Relaxed structures: Pnma GeSe(001) on R-3m Sb2Te3(0001)

2 cells of GeSe(001) on 5 of Sb2Te3(0001), with [010] along [10-10]; the film is strained by −1.8% and −2.0% in the plane and +2.5% along its normal. The learned potential PET-MAD placed the film on the substrate, for up to three pairs of terminations. DFT then relaxed up to 6 Å on each side of the interface, with the rest of the substrate held and the rest of the film rigid, and the same atoms of each slab alone.

The strained slab of Pnma GeSe(001) alone (40 Ge and 40 Se atoms), relaxed in r2SCAN+rVV10:
80
Lattice="0 7.4168 0 -10.7052 -3.7084 0 0 0 38.4" pbc="T T F"
Ge -5.834 0.596 7.356
Ge -5.834 4.304 7.354
Se -8.064 0.592 8.643
Se -8.062 4.3 8.644
Se -4.844 -1.259 8.757
Se -4.843 2.451 8.758
Ge -2.263 2.448 9.23
Ge -2.264 6.156 9.231
Ge -7.622 -1.263 10.346
Ge -7.621 2.444 10.345
Se -2.576 0.594 10.924
Se -2.577 4.302 10.924
Se -10.104 -1.268 10.989
Se -10.103 2.44 10.99
Ge -5.117 0.591 11.563
Ge -5.117 4.3 11.563
Ge -10.399 -3.122 12.71
Ge -10.399 0.586 12.711
Se -4.779 -1.263 13.266
Se -4.779 2.445 13.265
Se -7.932 0.583 13.413
Se -7.932 4.292 13.413
Ge -2.301 2.448 13.9
Ge -2.301 6.156 13.9
Ge -7.654 -1.268 15.131
Ge -7.654 2.44 15.131
Se -2.58 0.591 15.619
Se -2.58 4.3 15.619
Se -10.131 -1.267 15.759
Se -10.131 2.442 15.759
Ge -5.057 0.574 16.243
Ge -5.057 4.283 16.243
Ge -10.411 -3.127 17.475
Ge -10.411 0.581 17.475
Se -4.779 -1.273 17.961
Se -4.779 2.435 17.961
Se -7.932 0.583 18.096
Se -7.932 4.292 18.096
Ge -2.301 2.448 18.584
Ge -2.301 6.156 18.584
Ge -7.654 -1.268 19.814
Ge -7.654 2.44 19.814
Se -2.58 0.591 20.303
Se -2.58 4.3 20.303
Se -10.131 -1.267 20.442
Se -10.131 2.442 20.442
Ge -5.057 0.574 20.926
Ge -5.057 4.283 20.926
Ge -10.411 -3.127 22.158
Ge -10.411 0.581 22.158
Se -4.779 -1.273 22.645
Se -4.779 2.435 22.645
Se -7.932 0.583 22.78
Se -7.932 4.292 22.78
Ge -2.301 2.448 23.267
Ge -2.301 6.156 23.267
Ge -7.654 -1.268 24.498
Ge -7.654 2.44 24.498
Se -2.58 0.591 24.986
Se -2.58 4.3 24.986
Se -10.131 -1.267 25.126
Se -10.131 2.442 25.126
Ge -5.045 0.588 25.686
Ge -5.045 4.296 25.686
Ge -10.461 -3.123 26.829
Ge -10.461 0.586 26.829
Se -4.751 -1.265 27.389
Se -4.751 2.443 27.389
Se -7.955 0.587 27.497
Se -7.955 4.296 27.497
Ge -2.273 2.447 28.078
Ge -2.273 6.155 28.078
Ge -7.617 -1.265 29.176
Ge -7.617 2.443 29.176
Se -10.176 -1.257 29.702
Se -10.176 2.452 29.702
Se -2.709 0.594 29.762
Se -2.709 4.302 29.762
Ge -0.493 0.598 31.073
Ge -0.493 4.307 31.073
